Relaxed surfaces of NaRb2 (P63/mmc)

Miller indices refer to the conventional cell with roughly a = 4.5 Å, c = 23.0 Å. A slab's termination, or an adsorbate's site, needn't be the most stable one. Unless it was free, the lattice is the bulk crystal's, which may come from another functional.

A (0001) slab (2 Na and 4 Rb atoms), relaxed in r2SCAN+rVV10:
6
Lattice="4.7535 0 0 -2.3768 4.1167 0 0 0 33.7687" pbc="T T F"
Rb 2.377 1.372 8.017
Na 0 0 11.346
Rb 2.377 1.372 14.728
Rb 0 2.744 19.041
Na 0 0 22.422
Rb 0 2.744 25.751
